Relaxed structures from a DFT study of Se on Au's site at the intrinsic stacking fault on (111) in Au (Fm-3m)

They can include metastable forms, forms that only their symmetry keeps from distorting, and reference structures, such as a clean host or a free molecule. Many lattices were held, and may come from another functional. Learned potentials proposed many of the starting structures, and made any amorphous part.

A periodic cell with the fault and a point defect at one site (131 Au and 1 Se atoms), relaxed in r2SCAN:
132
Lattice="8.7537 -5.054 0 0 10.108 0 0 0 26.2549" pbc="T T T"
Au 5.836 -3.369 2.357
Au 1.459 -0.843 2.35
Au 4.378 -0.843 2.354
Au 7.295 -0.842 2.357
Au -0.001 1.685 2.35
Au 2.918 1.685 2.35
Au 5.836 1.685 2.357
Au 1.459 4.213 2.354
Au 4.377 4.212 2.357
Au 7.294 4.211 2.354
Au 0 6.739 2.357
Au 2.918 6.739 2.357
Au 7.294 -4.212 4.733
Au 2.919 -1.685 4.733
Au 5.833 -1.683 4.736
Au 1.459 0.842 4.727
Au 4.378 0.842 4.733
Au 7.295 0.842 4.738
Au 0 3.37 4.733
Au 2.918 3.37 4.733
Au 5.839 3.371 4.736
Au 1.459 5.893 4.736
Au 4.377 5.896 4.738
Au -0.001 8.423 4.733
Au 4.374 -2.525 7.119
Au 7.289 -2.524 7.104
Au 0.001 0.001 7.11
Au 2.917 0.001 7.11
Au 5.833 0.001 7.119
Au 1.459 2.526 7.11
Au 4.383 2.53 7.104
Au 7.297 2.529 7.119
Au 0 5.051 7.119
Au 2.918 5.051 7.119
Au 5.839 5.055 7.119
Au 1.459 7.574 7.104
Au 5.83 -3.359 9.491
Au 8.75 -3.367 9.487
Au 4.358 -0.832 9.51
Au 7.283 -0.843 9.491
Au 2.922 1.687 9.487
Au 5.841 1.695 9.491
Au 1.459 4.19 9.51
Au 4.388 4.211 9.491
Au 7.313 4.222 9.51
Au 0.006 6.729 9.491
Au 2.912 6.729 9.491
Au 1.459 9.261 9.487
Au 5.82 -1.675 11.899
Au 8.723 -1.664 11.893
Au 7.295 0.842 11.897
Au 4.41 0.859 11.893
Au 8.751 3.332 11.893
Au 2.949 3.39 11.893
Au 5.852 3.378 11.899
Au 1.459 5.878 11.899
Au 4.377 5.896 11.897
Au 7.261 5.913 11.893
Au 2.92 8.386 11.893
Se 1.459 0.842 12.071
Au 5.825 -3.363 14.318
Au 4.372 -0.84 14.307
Au 7.284 -0.836 14.318
Au 5.847 1.691 14.318
Au 1.459 4.206 14.307
Au 4.388 4.218 14.318
Au 7.3 4.214 14.307
Au 0 6.726 14.318
Au 2.918 6.726 14.318
Au 8.724 -3.352 14.355
Au 2.948 1.702 14.355
Au 1.459 9.231 14.355
Au 2.923 -1.686 16.714
Au 5.835 -1.684 16.713
Au 1.459 0.842 16.719
Au 4.381 0.838 16.714
Au 7.295 0.842 16.716
Au 0.001 3.375 16.714
Au 2.916 3.375 16.714
Au 5.836 3.37 16.713
Au 8.748 3.368 16.714
Au 1.459 5.896 16.713
Au 4.377 5.896 16.716
Au 7.291 5.892 16.714
Au 7.294 -2.526 19.091
Au 0.001 0 19.097
Au 2.917 0 19.097
Au 5.834 0.003 19.092
Au 8.753 -0.003 19.092
Au 1.459 2.526 19.097
Au 4.378 2.528 19.091
Au 7.298 2.527 19.092
Au 2.919 5.051 19.092
Au 5.838 5.057 19.092
Au 1.459 7.579 19.091
Au 4.374 7.581 19.092
Au 5.835 -3.369 21.469
Au 1.459 -0.843 21.475
Au 4.377 -0.842 21.472
Au 7.294 -0.842 21.469
Au -0.001 1.685 21.475
Au 2.918 1.685 21.475
Au 5.836 1.685 21.469
Au 1.459 4.212 21.472
Au 4.378 4.212 21.469
Au 7.295 4.212 21.472
Au 0 6.738 21.469
Au 2.918 6.738 21.469
Au 5.835 -1.684 23.849
Au 5.837 3.37 23.849
Au 1.459 5.895 23.849
Au 7.292 -4.211 23.852
Au 8.752 -1.683 23.852
Au 1.459 0.842 23.852
Au 4.38 0.843 23.852
Au 7.295 0.842 23.851
Au 2.92 3.371 23.852
Au 4.377 5.896 23.851
Au -0.001 8.421 23.852
Au 2.919 8.421 23.852
Au 4.377 -2.526 26.231
Au 7.292 -2.525 26.23
Au 0 0 26.227
Au 2.918 0 26.227
Au 5.835 0 26.231
Au 1.459 2.527 26.227
Au 4.38 2.529 26.23
Au 7.295 2.528 26.231
Au 0.001 5.054 26.231
Au 2.917 5.054 26.231
Au 5.836 5.054 26.231
Au 1.459 7.578 26.23

A periodic cell with the fault and a point defect at one site (131 Au and 1 Se atoms), relaxed in r2SCAN:
132
Lattice="8.7537 -5.054 0 0 10.108 0 0 0 26.2549" pbc="T T T"
Au 8.752 -3.369 2.349
Au 4.377 -0.844 2.349
Au 2.918 1.685 2.338
Au 5.837 1.685 2.349
Au 1.458 4.213 2.349
Au 4.378 4.213 2.349
Au 1.459 9.264 2.349
Au 5.836 -3.369 2.352
Au 7.29 -0.839 2.35
Au 7.3 4.215 2.35
Au 0 6.739 2.352
Au 2.918 6.733 2.35
Au 7.298 -4.209 4.734
Au 5.832 -1.684 4.734
Au 8.744 -1.679 4.719
Au 1.46 0.843 4.722
Au 4.375 0.843 4.722
Au 7.292 0.845 4.734
Au 2.918 3.368 4.722
Au 5.845 3.375 4.719
Au 1.458 5.892 4.734
Au 4.378 5.892 4.734
Au 0.004 8.424 4.734
Au 2.918 8.413 4.719
Au 7.292 -2.52 7.109
Au 0.012 0.007 7.118
Au 2.918 -0.003 7.094
Au 5.824 0.007 7.118
Au 8.746 -0.002 7.109
Au 1.456 2.529 7.094
Au 4.38 2.529 7.094
Au 7.297 2.534 7.109
Au 2.918 5.04 7.118
Au 5.843 5.052 7.109
Au 1.464 7.575 7.109
Au 4.372 7.575 7.109
Au 5.836 -3.369 9.5
Au 8.732 -3.363 9.499
Au 4.382 -0.864 9.499
Au 7.287 -0.838 9.504
Au 5.857 1.691 9.499
Au 1.442 4.227 9.499
Au 4.393 4.227 9.499
Au 7.303 4.216 9.504
Au 0 6.739 9.5
Au 2.918 6.73 9.504
Au 1.454 9.244 9.499
Se 2.918 1.685 9.675
Au 5.84 -1.691 11.908
Au 8.749 -1.682 11.908
Au 7.302 0.842 11.908
Au 5.841 3.372 11.908
Au 8.75 3.363 11.908
Au 1.456 5.903 11.908
Au 4.38 5.903 11.908
Au 7.287 5.896 11.908
Au 2.918 8.417 11.908
Au 1.429 0.825 11.956
Au 4.407 0.825 11.956
Au 2.918 3.404 11.956
Au 5.836 -3.369 14.322
Au 8.75 -3.364 14.323
Au 4.374 -0.848 14.323
Au 7.288 -0.838 14.321
Au 2.918 1.685 14.336
Au 5.84 1.69 14.323
Au 1.452 4.212 14.323
Au 4.384 4.212 14.323
Au 7.302 4.216 14.321
Au 0 6.739 14.322
Au 2.918 6.731 14.321
Au 1.462 9.259 14.323
Au 7.298 -4.208 16.712
Au 5.832 -1.684 16.712
Au 8.75 -1.683 16.711
Au 1.459 0.842 16.718
Au 4.377 0.842 16.718
Au 7.292 0.846 16.712
Au 2.918 3.369 16.718
Au 5.839 3.371 16.711
Au 1.457 5.892 16.712
Au 4.378 5.892 16.712
Au 0.004 8.424 16.712
Au 2.918 8.419 16.711
Au 7.293 -2.526 19.09
Au 0 0 19.092
Au 2.918 -0.002 19.094
Au 5.836 0 19.092
Au 8.752 0.001 19.09
Au 1.457 2.528 19.094
Au 4.379 2.528 19.094
Au 7.296 2.528 19.09
Au 2.918 5.054 19.092
Au 5.837 5.055 19.09
Au 1.459 7.579 19.09
Au 4.377 7.579 19.09
Au 5.836 -3.369 21.471
Au 8.751 -3.368 21.47
Au 4.377 -0.845 21.47
Au 7.293 -0.841 21.47
Au 2.918 1.685 21.469
Au 5.838 1.686 21.47
Au 1.457 4.213 21.47
Au 4.379 4.213 21.47
Au 7.296 4.213 21.47
Au 0 6.739 21.471
Au 2.918 6.737 21.47
Au 1.458 9.263 21.47
Au 8.75 -1.683 23.846
Au 1.459 0.842 23.843
Au 4.377 0.842 23.843
Au 2.918 3.369 23.843
Au 5.839 3.371 23.846
Au 2.918 8.419 23.846
Au 7.295 -4.21 23.85
Au 5.834 -1.685 23.85
Au 7.294 0.844 23.85
Au 1.458 5.895 23.85
Au 4.378 5.895 23.85
Au 0.002 8.423 23.85
Au 7.294 -2.526 26.229
Au 0.003 0.001 26.225
Au 2.918 -0.002 26.221
Au 5.833 0.001 26.225
Au 8.752 0 26.229
Au 1.457 2.528 26.221
Au 4.378 2.528 26.221
Au 7.296 2.528 26.229
Au 2.918 5.051 26.225
Au 5.837 5.054 26.229
Au 1.46 7.58 26.229
Au 4.376 7.58 26.229

A periodic cell with the fault and a point defect at one site (131 Au and 1 Se atoms), relaxed in r2SCAN:
132
Lattice="8.7537 -5.054 0 0 10.108 0 0 0 26.2549" pbc="T T T"
Au 5.832 -3.367 2.345
Au 1.46 -0.843 2.345
Au 0 1.686 2.345
Au 2.922 1.687 2.345
Au 7.294 4.211 2.345
Au 0 6.734 2.345
Au 4.377 -0.841 2.353
Au 7.294 -0.843 2.353
Au 5.837 1.684 2.353
Au 1.46 4.211 2.353
Au 4.377 4.213 2.353
Au 2.917 6.738 2.353
Au 7.281 -4.204 4.713
Au 2.916 -1.683 4.737
Au 5.833 -1.683 4.734
Au 4.38 0.844 4.734
Au 7.295 0.839 4.734
Au 1.472 0.85 4.713
Au 0 3.367 4.737
Au 2.921 3.371 4.734
Au 5.838 3.37 4.737
Au 1.459 5.893 4.734
Au 4.374 5.898 4.734
Au 0 8.408 4.713
Au 4.377 -2.527 7.127
Au 7.283 -2.507 7.127
Se 0 0 7.129
Au 2.942 0 7.127
Au 5.836 0 7.127
Au 1.471 2.547 7.127
Au 4.377 2.527 7.127
Au 7.283 2.506 7.127
Au 0 5.054 7.127
Au 2.918 5.054 7.127
Au 5.812 5.054 7.127
Au 1.471 7.56 7.127
Au 5.837 -3.37 9.518
Au 1.473 -0.85 9.542
Au 4.38 -0.844 9.52
Au 7.295 -0.839 9.52
Au 0 1.7 9.542
Au 2.917 1.684 9.518
Au 5.833 1.683 9.52
Au 1.459 4.215 9.52
Au 4.374 4.21 9.52
Au 7.281 4.204 9.542
Au 0 6.74 9.518
Au 2.921 6.737 9.52
Au 7.293 -4.211 11.919
Au 2.922 -1.687 11.918
Au 5.837 -1.683 11.912
Au 1.46 0.843 11.919
Au 4.377 0.841 11.912
Au 7.293 0.843 11.912
Au 0 3.374 11.918
Au 2.917 3.37 11.912
Au 5.831 3.367 11.918
Au 1.46 5.897 11.912
Au 4.376 5.895 11.912
Au 0 8.422 11.919
Au 5.834 -3.368 14.315
Au 1.458 -0.842 14.32
Au 4.375 -0.84 14.317
Au 7.294 -0.845 14.317
Au 0 1.684 14.32
Au 2.92 1.686 14.315
Au 5.839 1.685 14.317
Au 1.46 4.209 14.317
Au 4.379 4.214 14.317
Au 7.296 4.212 14.32
Au 0 6.737 14.315
Au 2.915 6.739 14.317
Au 7.295 -4.212 16.709
Au 2.918 -1.685 16.707
Au 5.835 -1.685 16.704
Au 1.459 0.842 16.709
Au 4.377 0.843 16.704
Au 7.295 0.842 16.704
Au 0 3.369 16.707
Au 2.918 3.369 16.704
Au 5.836 3.369 16.707
Au 1.458 5.896 16.704
Au 4.377 5.897 16.704
Au 0 8.423 16.709
Au 4.377 -2.527 19.086
Au 7.294 -2.525 19.087
Au 0 0 19.089
Au 2.92 0 19.087
Au 5.836 0 19.085
Au 1.46 2.529 19.087
Au 4.377 2.527 19.086
Au 7.294 2.525 19.087
Au 0 5.054 19.086
Au 2.918 5.054 19.085
Au 5.834 5.054 19.087
Au 1.46 7.579 19.087
Au 5.834 -3.368 21.465
Au 1.459 -0.843 21.464
Au 4.377 -0.842 21.467
Au 7.294 -0.842 21.467
Au 0 1.685 21.464
Au 2.92 1.686 21.465
Au 5.836 1.684 21.467
Au 1.459 4.212 21.467
Au 4.377 4.212 21.467
Au 7.294 4.211 21.464
Au 0 6.737 21.465
Au 2.918 6.738 21.467
Au 7.294 -4.211 23.843
Au 2.918 -1.685 23.845
Au 5.836 -1.685 23.847
Au 1.46 0.843 23.843
Au 4.377 0.842 23.847
Au 7.295 0.842 23.847
Au 0 3.37 23.845
Au 2.918 3.369 23.847
Au 5.835 3.369 23.845
Au 1.459 5.896 23.847
Au 4.377 5.896 23.847
Au 0 8.422 23.843
Au 4.377 -2.527 26.228
Au 7.295 -2.525 26.223
Au 0 0 26.219
Au 2.919 -0.001 26.223
Au 5.836 0 26.225
Au 1.459 2.529 26.223
Au 4.377 2.527 26.228
Au 7.293 2.526 26.223
Au 0 5.054 26.228
Au 2.918 5.054 26.225
Au 5.834 5.053 26.223
Au 1.461 7.58 26.223

A periodic cell with the fault and a point defect at one site (131 Au and 1 Se atoms), relaxed in r2SCAN:
132
Lattice="8.7537 -5.054 0 0 10.108 0 0 0 26.2549" pbc="T T T"
Au 5.836 -3.369 2.361
Au 8.73 -3.369 2.361
Au 4.389 -0.863 2.361
Au 7.295 -0.842 2.361
Se 2.918 1.685 2.362
Au 5.859 1.685 2.361
Au 1.447 4.232 2.361
Au 4.389 4.232 2.361
Au 7.295 4.212 2.361
Au 0 6.739 2.361
Au 2.918 6.739 2.361
Au 1.447 9.245 2.361
Au 2.918 -1.683 4.751
Au 5.839 -1.686 4.754
Au 1.445 0.834 4.776
Au 4.39 0.834 4.776
Au 7.298 0.84 4.754
Au 0.002 3.368 4.751
Au 2.918 3.385 4.776
Au 5.834 3.368 4.751
Au 8.75 3.368 4.754
Au 1.459 5.9 4.754
Au 4.377 5.9 4.754
Au 7.292 5.894 4.754
Au 4.378 -2.526 7.135
Au 7.295 -2.528 7.135
Au 2.918 -0.001 7.143
Au 5.839 -0.002 7.142
Au 1.458 2.528 7.143
Au 4.378 2.528 7.143
Au 7.295 2.526 7.135
Au 0.001 5.054 7.135
Au 2.918 5.058 7.142
Au 5.835 5.054 7.135
Au 8.75 5.052 7.142
Au 1.458 7.582 7.135
Au 5.836 -3.369 9.517
Au 8.752 -3.368 9.519
Au 4.376 -0.844 9.519
Au 7.295 -0.842 9.515
Au 2.918 1.685 9.524
Au 5.837 1.686 9.519
Au 1.457 4.212 9.519
Au 4.379 4.212 9.519
Au 7.295 4.212 9.515
Au 0 6.739 9.517
Au 2.918 6.738 9.515
Au 1.459 9.264 9.519
Au 7.295 -4.211 11.906
Au 5.835 -1.685 11.906
Au 8.752 -1.684 11.908
Au 1.459 0.842 11.91
Au 4.377 0.842 11.91
Au 7.294 0.843 11.906
Au 2.918 3.37 11.91
Au 5.837 3.37 11.908
Au 1.459 5.896 11.906
Au 4.377 5.896 11.906
Au 0.001 8.423 11.906
Au 2.918 8.422 11.908
Au 5.836 -3.369 14.31
Au 8.752 -3.369 14.311
Au 4.378 -0.844 14.311
Au 7.295 -0.843 14.311
Au 2.918 1.685 14.311
Au 5.837 1.685 14.311
Au 1.458 4.213 14.311
Au 4.378 4.213 14.311
Au 7.294 4.211 14.311
Au 0 6.739 14.31
Au 2.918 6.739 14.311
Au 1.458 9.264 14.311
Au 7.295 -4.211 16.701
Au 5.835 -1.685 16.701
Au 8.752 -1.684 16.7
Au 1.459 0.842 16.698
Au 4.377 0.842 16.698
Au 7.295 0.843 16.701
Au 2.918 3.37 16.698
Au 5.838 3.37 16.7
Au 1.459 5.896 16.701
Au 4.377 5.896 16.701
Au 0 8.423 16.701
Au 2.918 8.421 16.7
Au 4.377 -2.527 19.082
Au 7.295 -2.527 19.082
Au 0 0 19.08
Au 2.918 -0.001 19.078
Au 5.836 0 19.08
Au 1.458 2.527 19.078
Au 4.378 2.527 19.078
Au 7.295 2.527 19.082
Au 0 5.054 19.082
Au 2.918 5.054 19.08
Au 5.836 5.054 19.082
Au 1.459 7.581 19.082
Au 5.836 -3.369 21.46
Au 8.752 -3.371 21.458
Au 4.379 -0.843 21.458
Au 7.295 -0.842 21.462
Au 2.918 1.685 21.454
Au 5.837 1.683 21.458
Au 1.459 4.214 21.458
Au 4.377 4.214 21.458
Au 7.295 4.212 21.462
Au 0 6.739 21.46
Au 2.918 6.738 21.462
Au 1.457 9.265 21.458
Au 7.295 -4.211 23.842
Au 5.835 -1.685 23.842
Au 8.75 -1.682 23.834
Au 1.458 0.842 23.834
Au 4.378 0.842 23.834
Au 7.295 0.843 23.842
Au 2.918 3.37 23.834
Au 5.84 3.371 23.834
Au 1.458 5.896 23.842
Au 4.378 5.896 23.842
Au 0.001 8.423 23.842
Au 2.918 8.419 23.834
Au 7.292 -2.525 26.223
Au 0.002 0.001 26.225
Au 2.918 -0.016 26.201
Au 5.834 0.001 26.225
Au 8.75 0.001 26.223
Au 1.445 2.535 26.201
Au 4.39 2.535 26.201
Au 7.298 2.529 26.223
Au 2.918 5.052 26.225
Au 5.839 5.055 26.223
Au 1.459 7.577 26.223
Au 4.376 7.577 26.223

A periodic cell with the fault and a point defect at one site (131 Au and 1 Se atoms), relaxed in r2SCAN:
132
Lattice="8.7537 -5.054 0 0 10.108 0 0 0 26.2549" pbc="T T T"
Au 5.838 -3.37 2.369
Au 1.473 -0.85 2.393
Au 4.38 -0.845 2.372
Au 7.295 -0.838 2.372
Au 0 1.7 2.393
Au 2.916 1.684 2.369
Au 5.832 1.683 2.372
Au 1.459 4.215 2.372
Au 4.374 4.209 2.372
Au 7.281 4.204 2.393
Au 0 6.741 2.369
Au 2.921 6.737 2.372
Au 7.294 -4.211 4.761
Au 2.922 -1.687 4.76
Au 5.837 -1.684 4.753
Au 1.46 0.843 4.761
Au 4.377 0.841 4.753
Au 7.294 0.843 4.753
Au 0 3.374 4.76
Au 2.917 3.37 4.753
Au 5.832 3.367 4.76
Au 1.46 5.897 4.753
Au 4.377 5.895 4.753
Au 0 8.422 4.761
Au 4.377 -2.527 7.132
Au 7.293 -2.526 7.136
Au 0 0 7.141
Au 2.919 0.001 7.136
Au 5.836 0 7.134
Au 1.461 2.528 7.136
Au 4.377 2.527 7.132
Au 7.295 2.525 7.136
Au 0 5.054 7.132
Au 2.918 5.054 7.134
Au 5.834 5.055 7.136
Au 1.459 7.579 7.136
Au 5.835 -3.369 9.514
Au 1.46 -0.843 9.517
Au 4.377 -0.842 9.513
Au 7.295 -0.843 9.513
Au 0 1.685 9.517
Au 2.918 1.685 9.514
Au 5.836 1.685 9.513
Au 1.459 4.211 9.513
Au 4.377 4.212 9.513
Au 7.294 4.211 9.517
Au 0 6.738 9.514
Au 2.918 6.739 9.513
Au 7.294 -4.211 11.906
Au 2.919 -1.685 11.906
Au 5.835 -1.684 11.904
Au 1.46 0.843 11.906
Au 4.378 0.842 11.904
Au 7.295 0.842 11.904
Au 0 3.371 11.906
Au 2.918 3.37 11.904
Au 5.835 3.369 11.906
Au 1.459 5.896 11.904
Au 4.376 5.896 11.904
Au 0 8.422 11.906
Au 5.835 -3.369 14.306
Au 1.46 -0.843 14.305
Au 4.378 -0.842 14.308
Au 7.295 -0.842 14.308
Au 0 1.686 14.305
Au 2.919 1.685 14.306
Au 5.835 1.684 14.308
Au 1.459 4.212 14.308
Au 4.376 4.212 14.308
Au 7.294 4.211 14.305
Au 0 6.737 14.306
Au 2.918 6.738 14.308
Au 7.294 -4.211 16.695
Au 2.918 -1.685 16.697
Au 5.836 -1.685 16.699
Au 1.46 0.843 16.695
Au 4.377 0.842 16.699
Au 7.295 0.843 16.699
Au 0 3.37 16.697
Au 2.918 3.369 16.699
Au 5.835 3.369 16.697
Au 1.459 5.897 16.699
Au 4.377 5.896 16.699
Au 0 8.423 16.695
Au 4.377 -2.527 19.079
Au 7.295 -2.525 19.075
Au 0 0 19.071
Au 2.919 -0.001 19.075
Au 5.836 0 19.077
Au 1.459 2.529 19.075
Au 4.377 2.527 19.079
Au 7.293 2.526 19.075
Au 0 5.054 19.079
Au 2.918 5.054 19.077
Au 5.834 5.053 19.075
Au 1.461 7.58 19.075
Au 5.832 -3.367 21.452
Au 1.46 -0.843 21.451
Au 4.377 -0.841 21.459
Au 7.294 -0.843 21.459
Au 0 1.686 21.451
Au 2.922 1.687 21.452
Au 5.837 1.684 21.459
Au 1.46 4.211 21.459
Au 4.377 4.213 21.459
Au 7.294 4.211 21.451
Au 0 6.734 21.452
Au 2.917 6.738 21.459
Au 7.281 -4.204 23.818
Au 2.916 -1.684 23.842
Au 5.832 -1.683 23.84
Au 4.38 0.845 23.84
Au 7.295 0.838 23.84
Au 1.473 0.85 23.818
Au 0 3.367 23.842
Au 2.921 3.371 23.84
Au 5.838 3.37 23.842
Au 1.459 5.892 23.84
Au 4.374 5.899 23.84
Au 0 8.408 23.818
Au 4.377 -2.527 26.233
Au 7.283 -2.506 26.233
Se 0 0 26.233
Au 2.942 0 26.233
Au 5.836 0 26.233
Au 1.471 2.548 26.233
Au 4.377 2.527 26.233
Au 7.283 2.506 26.233
Au 0 5.054 26.233
Au 2.918 5.054 26.233
Au 5.812 5.054 26.233
Au 1.471 7.56 26.233
